Relaxed surfaces of CBe2 (Fm-3m)

Miller indices refer to the conventional cell with roughly a = 4.3 Å. A slab's termination, or an adsorbate's site, needn't be the most stable one. Unless it was free, the lattice is the bulk crystal's, which may come from another functional.

A (111) slab (12 Be and 6 C atoms), relaxed in r2SCAN:
18
Lattice="3.0554 0 0 -1.5277 2.646 0 0 0 27.1408" pbc="T T F"
Be 1.528 0.882 6.829
C 0 0 7.3
Be 0 1.764 7.929
Be 0 0 9.213
C 0 1.764 9.825
Be 1.528 0.882 10.451
Be 0 1.764 11.7
C 1.528 0.882 12.323
Be 0 0 12.946
Be 1.528 0.882 14.194
C 0 0 14.818
Be 0 1.764 15.44
Be 0 0 16.69
C 0 1.764 17.315
Be 1.528 0.882 17.927
Be 0 1.764 19.212
C 1.528 0.882 19.841
Be 0 0 20.312
